Relaxed structures: Pnma PrScO3(100) on R-3m SrCN2(01-12)

1 cell of PrScO3(100) on 2 of SrCN2(01-12), with [001] along [01-1-1]; the film is strained by −1.3% and −1.7% in the plane and +1.2% along its normal. The learned potential PET-MAD placed the film on the substrate, for up to three pairs of terminations. DFT then relaxed up to 6 Å on each side of the interface, with the rest of the substrate held and the rest of the film rigid, and the same atoms of each slab alone.

The strained slab of Pnma PrScO3(100) alone (42 O, 14 Pr and 14 Sc atoms), relaxed in r2SCAN+rVV10:
70
Lattice="0 5.533 0 -7.9044 0 0 0 0 33.6" pbc="T T F"
O -3.818 0.07 7.102
O -0.14 0.07 7.102
O -1.979 3.158 7.676
Pr -5.931 0.838 7.772
Sc -3.85 3.84 8.036
Sc -0.108 3.839 8.035
O -5.931 4.037 8.065
Pr -1.978 0.936 8.252
O -7.498 2.077 9.187
O -4.364 2.079 9.187
O -3.552 4.763 9.786
O -0.405 4.761 9.785
Pr -5.933 3.563 10.549
O -1.978 1.49 10.698
Sc -3.949 0.944 10.911
Sc -0.008 0.941 10.912
O -5.93 0.359 11.059
Pr -1.98 3.768 11.293
O -7.484 2.577 12.114
O -4.381 2.585 12.11
O -3.546 5.371 12.687
O -0.4 5.35 12.683
Pr -5.929 0.988 13.519
O -1.992 3.139 13.64
Sc -3.957 3.686 13.858
Sc -0.004 3.686 13.857
O -5.922 4.227 14.076
Pr -1.984 0.848 14.193
O -7.509 2.017 15.025
O -4.361 1.996 15.022
O -3.56 4.784 15.626
O -0.414 4.764 15.628
Pr -5.935 3.611 16.461
O -1.969 1.46 16.575
Sc -3.956 0.917 16.794
Sc -0.002 0.917 16.793
O -5.944 0.371 17.012
Pr -1.976 3.756 17.132
O -7.498 2.605 17.965
O -4.355 2.583 17.969
O -3.546 5.371 18.563
O -0.4 5.35 18.559
Pr -5.929 0.988 19.395
O -1.992 3.139 19.516
Sc -3.957 3.686 19.734
Sc -0.004 3.686 19.733
O -5.922 4.227 19.952
Pr -1.984 0.848 20.069
O -7.509 2.017 20.901
O -4.361 1.996 20.898
O -3.56 4.784 21.502
O -0.414 4.764 21.504
Pr -5.938 3.618 22.335
O -1.986 1.451 22.526
Sc -3.974 0.895 22.694
Sc 0 0.893 22.692
O -5.94 0.369 22.902
Pr -1.988 3.79 23.026
O -7.532 2.608 23.824
O -4.344 2.61 23.826
O -3.572 5.301 24.428
O -0.4 5.299 24.425
Pr -5.939 0.899 25.415
O -1.987 3.341 25.566
Sc -7.824 3.534 25.562
Sc -4.054 3.536 25.564
Pr -1.986 0.981 25.874
O -5.939 4.187 25.936
O -7.799 1.761 26.522
O -4.08 1.762 26.523
